Relaxed crystal structures

SrMg2Se3 (Cmc21), relaxed in r2SCAN:
{"group": "Cmc2_1", "cell": {"a": 13.636, "b": 7.976, "c": 6.6}, "sites": [["Mg", "8b", 0.1719, 0.1646, 0.015], ["Sr", "4a", 0, 0.3181, 0.4705], ["Se", "4a", 0, 0.2988, 0.952], ["Se", "8b", 0.1902, 0.1401, 0.3998]]}

Mg2NF (Pmma), relaxed in r2SCAN:
{"group": "Pmma", "cell": {"a": 4.189, "b": 3.682, "c": 6.352}, "sites": [["Mg", "2e", 0.25, 0, 0.1427], ["Mg", "2f", 0.25, 0.5, 0.6847], ["N", "2e", 0.25, 0, 0.8147], ["F", "2f", 0.25, 0.5, 0.3598]]}

Mg2PCl (Pmc21), relaxed in r2SCAN:
{"group": "Pmc2_1", "cell": {"a": 4.333, "b": 6.875, "c": 6.585}, "sites": [["Mg", "2a", 0, 0.3706, 0.0246], ["Mg", "2b", 0.5, 0.8233, 0], ["P", "2a", 0, 0.2971, 0.3886], ["Cl", "2b", 0.5, 0.8164, 0.3917]]}

BaMg2Se3 (Cmc21), relaxed in r2SCAN:
{"group": "Cmc2_1", "cell": {"a": 13.663, "b": 8, "c": 6.914}, "sites": [["Mg", "8b", 0.1746, 0.1661, 0.015], ["Ba", "4a", 0, 0.3062, 0.4793], ["Se", "4a", 0, 0.2869, 0.9662], ["Se", "8b", 0.2016, 0.1269, 0.3775]]}

NaMg2Se2Cl (Cmc21), relaxed in r2SCAN:
{"group": "Cmc2_1", "cell": {"a": 12.532, "b": 7.524, "c": 6.974}, "sites": [["Mg", "8b", 0.1749, 0.1545, 0.015], ["Na", "4a", 0, 0.3424, 0.5318], ["Cl", "4a", 0, 0.299, 0.9263], ["Se", "8b", 0.1756, 0.1573, 0.3789]]}

BaMg2Se2S (Cmc21), relaxed in r2SCAN:
{"group": "Cmc2_1", "cell": {"a": 13.075, "b": 8.024, "c": 6.881}, "sites": [["Mg", "8b", 0.1694, 0.1711, 0.015], ["Ba", "4a", 0, 0.3187, 0.4994], ["S", "4a", 0, 0.2946, 0.9685], ["Se", "8b", 0.2012, 0.1212, 0.3762]]}

SrMg4Se5 (Imm2), relaxed in r2SCAN:
{"group": "Imm2", "cell": {"a": 4.184, "b": 19.41, "c": 6.904}, "sites": [["Sr", "2a", 0, 0, 0.94], ["Mg", "4d", 0, 0.5885, -0.0164], ["Mg", "4d", 0, 0.7259, 0.4634], ["Se", "2a", 0, 0, 0.3996], ["Se", "4d", 0, 0.604, 0.3421], ["Se", "4d", 0, 0.7087, 0.8372]]}

BaMg2Se3 (Cmc21), relaxed in PBEsol:
{"group": "Cmc2_1", "cell": {"a": 13.597, "b": 8.036, "c": 6.793}, "sites": [["Mg", "8b", 0.1738, 0.167, 0.015], ["Ba", "4a", 0, 0.3087, 0.478], ["Se", "4a", 0, 0.2929, 0.9653], ["Se", "8b", 0.1991, 0.1279, 0.3843]]}

BaMg2Se3 (Cc), relaxed in PBEsol:
{"group": "Cc", "cell": {"a": 14.005, "b": 7.84, "c": 7.478, "beta": 123.06}, "sites": [["Ba", "4a", 0.988, 0.1655, 0.963], ["Mg", "4a", 0.3194, 0.0822, -0.1148], ["Mg", "4a", 0.6809, 0.1043, 0.0299], ["Se", "4a", 0.1723, 0.0736, 0.4494], ["Se", "4a", 0.4694, -0.0397, 0.2775], ["Se", "4a", 0.801, 0.0897, 0.4443]]}

BaMg2S3 (Cc), relaxed in r2SCAN:
{"group": "Cc", "cell": {"a": 13.021, "b": 7.724, "c": 7.102, "beta": 120.65}, "sites": [["Ba", "4a", 0.988, 0.1642, 0.963], ["Mg", "4a", 0.3196, 0.0823, 0.8833], ["Mg", "4a", 0.677, 0.1006, 0.0305], ["S", "4a", 0.1753, 0.0902, 0.449], ["S", "4a", 0.4706, 0.9722, 0.2729], ["S", "4a", 0.7941, 0.1003, 0.4378]]}

BaMg2S3 (Cmc21), relaxed in r2SCAN:
{"group": "Cmc2_1", "cell": {"a": 13.058, "b": 7.572, "c": 6.661}, "sites": [["Mg", "8b", 0.1756, 0.1669, 0.015], ["Ba", "4a", 0, 0.3023, 0.4858], ["S", "4a", 0, 0.2824, 0.9729], ["S", "8b", 0.2033, 0.1253, 0.3728]]}

Mg2TaN3 (C2/c), relaxed in r2SCAN:
{"group": "C2/c", "cell": {"a": 9.464, "b": 6.158, "c": 5.682, "beta": 117.44}, "sites": [["Mg", "8f", 0.1642, 0.08, 0.076], ["Ta", "4e", 0, 0.4109, 0.25], ["N", "4e", 0, 0.0994, 0.25], ["N", "8f", 0.1559, 0.431, 0.0748]]}

Mg2VN3 (Cc), relaxed in PBEsol:
{"group": "Cc", "cell": {"a": 10.435, "b": 5.949, "c": 5.519, "beta": 127.8}, "sites": [["V", "4a", 0, 0.0819, 0], ["Mg", "4a", 0.3263, 0.0901, -0.0444], ["Mg", "4a", 0.6564, 0.075, -0.0528], ["N", "4a", 0.1389, 0.0683, 0.4368], ["N", "4a", 0.485, 0.1193, 0.4478], ["N", "4a", 0.8341, 0.062, 0.4314]]}

Mg2VN3 (Cc), relaxed in r2SCAN:
{"group": "Cc", "cell": {"a": 10.423, "b": 5.94, "c": 5.558, "beta": 127.64}, "sites": [["V", "4a", 0, 0.0821, 0], ["Mg", "4a", 0.3269, 0.0904, 0.9565], ["Mg", "4a", 0.6565, 0.0746, 0.9446], ["N", "4a", 0.1378, 0.0681, 0.433], ["N", "4a", 0.4845, 0.1189, 0.4461], ["N", "4a", 0.8328, 0.0624, 0.4236]]}
